Relaxed structures: Y4N2STe2

Films of Y4N2STe2 were cut with (010) or (110) faces. Each has the bulk's composition, and bare surfaces. Indices refer to the conventional cell of the ordered crystal (C2/m). The in-plane lattice was held at the bulk's, and all atoms relaxed.

The (010) surface of Y4N2STe2 (C2/m), 7.9 Å film, relaxed in HSE06:
36
Lattice="10.489 0.0001 0 -1.244 10.3162 0 0 0 18.9613" pbc="T T F"
Te 0.707 3.302 6.214
Te 8.538 7.014 6.214
S 4.622 5.158 6.464
Y 1.95 0.54 6.723
Y 7.295 9.776 6.723
N 7.852 1.411 6.757
Y 6.155 2.714 6.78
Y 3.09 7.602 6.78
N 1.393 8.905 6.757
Y 2.638 4.527 8.226
Y 6.607 5.789 8.226
Y 8.914 2.436 8.419
Y 0.331 7.88 8.419
S 0 0 8.549
Te 3.993 1.6 8.535
N 7.015 3.667 8.475
N 2.23 6.649 8.475
Te 5.252 8.717 8.535
Te 0.629 3.558 10.426
S 4.622 5.158 10.412
Te 8.616 6.758 10.426
N 8.097 1.491 10.486
Y 6.197 2.722 10.542
Y 3.048 7.594 10.542
N 1.148 8.825 10.486
Y 1.984 0.631 10.736
Y 7.261 9.685 10.736
Y 8.957 2.444 12.182
N 7.259 3.747 12.204
Y 2.673 4.618 12.238
Y 6.572 5.698 12.238
N 1.986 6.57 12.204
Y 0.288 7.872 12.182
S 0 0 12.498
Te 3.915 1.856 12.747
Te 5.33 8.46 12.747

The (010) surface of Y4N2STe2 (C2/m), 7.9 Å film, relaxed in PBEsol:
36
Lattice="10.4268 -0.0006 0 -1.2374 10.1427 0 0 0 18.9613" pbc="T T F"
Te 0.696 3.312 6.268
Te 8.494 6.83 6.268
S 4.595 5.071 6.484
Y 1.914 0.552 6.737
Y 7.276 9.59 6.737
N 7.834 1.404 6.753
Y 6.102 2.659 6.791
Y 3.088 7.483 6.791
N 1.356 8.738 6.753
Y 2.653 4.433 8.261
Y 6.536 5.709 8.261
Y 8.872 2.417 8.428
Y 0.318 7.725 8.428
Te 3.977 1.524 8.543
N 6.946 3.591 8.5
N 2.244 6.551 8.5
Te 5.212 8.619 8.543
S 0 0 8.56
Te 0.617 3.548 10.419
S 4.595 5.071 10.402
Te 8.572 6.595 10.419
N 8.076 1.479 10.461
Y 6.15 2.653 10.534
Y 3.04 7.489 10.534
N 1.113 8.663 10.461
Y 1.941 0.638 10.701
Y 7.248 9.504 10.701
Y 8.92 2.411 12.171
N 7.188 3.667 12.208
Y 2.681 4.519 12.225
Y 6.508 5.623 12.225
N 2.002 6.475 12.208
Y 0.27 7.731 12.171
S 0 0 12.477
Te 3.899 1.759 12.693
Te 5.29 8.383 12.693

The (010) surface of Y4N2STe2 (C2/m), 7.9 Å film, relaxed in r2SCAN:
36
Lattice="10.4953 -0.0098 0 -1.2545 10.3527 0 0 0 18.9613" pbc="T T F"
Te 0.701 3.316 6.205
Te 8.54 7.027 6.205
S 4.62 5.171 6.461
Y 1.948 0.54 6.714
Y 7.293 9.803 6.714
N 7.857 1.411 6.751
Y 6.156 2.725 6.767
Y 3.084 7.618 6.767
N 1.384 8.932 6.751
Y 2.631 4.536 8.225
Y 6.609 5.807 8.225
Y 8.924 2.437 8.418
Y 0.317 7.906 8.418
S 0 0 8.549
Te 3.997 1.598 8.527
N 7.021 3.676 8.474
N 2.22 6.667 8.474
Te 5.244 8.745 8.527
Te 0.624 3.573 10.435
S 4.62 5.171 10.412
Te 8.617 6.769 10.435
N 8.095 1.486 10.487
Y 6.192 2.724 10.543
Y 3.049 7.618 10.543
N 1.146 8.857 10.487
Y 1.989 0.635 10.737
Y 7.252 9.708 10.737
Y 8.959 2.437 12.194
N 7.259 3.75 12.21
Y 2.672 4.631 12.247
Y 6.569 5.711 12.247
N 1.982 6.592 12.21
Y 0.282 7.906 12.194
S 0 0 12.501
Te 3.919 1.855 12.756
Te 5.322 8.488 12.756

The (110) surface of Y4N2STe2 (C2/m), 11.1 Å film, relaxed in HSE06:
27
Lattice="7.2104 0.0376 0 -0.67 8.0367 0 0 0 23.35" pbc="T T F"
Te 4.302 5.524 6.244
Y 6.319 0.336 6.856
N 0.065 2.113 7.146
Y 6.82 4.188 7.701
S 0.441 7.036 7.977
Y 1.819 1.844 8.481
Y 2.686 5.695 8.859
N 1.424 3.96 9.053
Te 4.604 0.616 9.273
Te 5.233 4.623 10.263
Y -0.574 7.572 10.514
N 1.247 1.333 10.61
Y 0.839 3.455 11.236
S 1.563 6.237 11.675
Y 2.957 0.983 12.114
N 2.548 3.104 12.74
Y 3.7 4.902 12.836
Te 5.103 7.889 13.087
Te 6.402 3.859 14.077
N 2.372 0.477 14.297
Y 0.44 6.779 14.491
Y 1.977 2.593 14.869
S 2.684 5.438 15.373
Y 4.186 0.287 15.649
N 3.731 2.324 16.204
Y 4.688 4.139 16.494
Te 6.034 6.988 17.106

The (110) surface of Y4N2STe2 (C2/m), 11.1 Å film, relaxed in PBEsol:
27
Lattice="7.1257 -0.0008 0 -0.7046 7.949 0 0 0 23.35" pbc="T T F"
Te 4.169 5.403 6.325
Y 6.225 0.275 6.894
N 0.06 2.094 7.161
Y 6.699 4.116 7.739
S 0.396 6.951 7.993
Y 1.807 1.827 8.491
Y 2.615 5.647 8.921
N 1.358 3.914 9.096
Te 4.571 0.618 9.31
Te 5.121 4.507 10.278
Y -0.609 7.459 10.516
N 1.243 1.307 10.605
Y 0.781 3.401 11.253
S 1.512 6.158 11.675
Y 2.947 0.966 12.097
N 2.485 3.06 12.745
Y 3.632 4.856 12.834
Te 5.028 7.809 13.072
Te 6.283 3.748 14.04
N 2.37 0.453 14.254
Y 0.409 6.669 14.429
Y 1.921 2.54 14.859
S 2.627 5.365 15.357
Y 4.155 0.25 15.611
N 3.668 2.273 16.189
Y 4.629 4.091 16.456
Te 5.98 6.912 17.025

The (110) surface of Y4N2STe2 (C2/m), 11.1 Å film, relaxed in r2SCAN:
27
Lattice="7.2206 0.0466 0 -0.6611 8.0604 0 0 0 23.35" pbc="T T F"
Te 4.299 5.544 6.234
Y 6.32 0.35 6.841
N 0.061 2.127 7.135
Y 6.83 4.221 7.689
S 0.445 7.061 7.968
Y 1.824 1.854 8.472
Y 2.695 5.719 8.855
N 1.431 3.976 9.05
Te 4.61 0.631 9.265
Te 5.244 4.638 10.256
Y -0.571 7.596 10.513
N 1.245 1.342 10.608
Y 0.84 3.47 11.237
S 1.573 6.258 11.675
Y 2.967 0.985 12.113
N 2.562 3.114 12.742
Y 3.717 4.92 12.837
Te 5.123 7.925 13.094
Te 6.417 3.871 14.085
N 2.376 0.48 14.3
Y 0.451 6.797 14.495
Y 1.983 2.602 14.878
S 2.701 5.454 15.382
Y 4.197 0.281 15.661
N 3.746 2.329 16.215
Y 4.707 4.153 16.509
Te 6.067 7.019 17.116
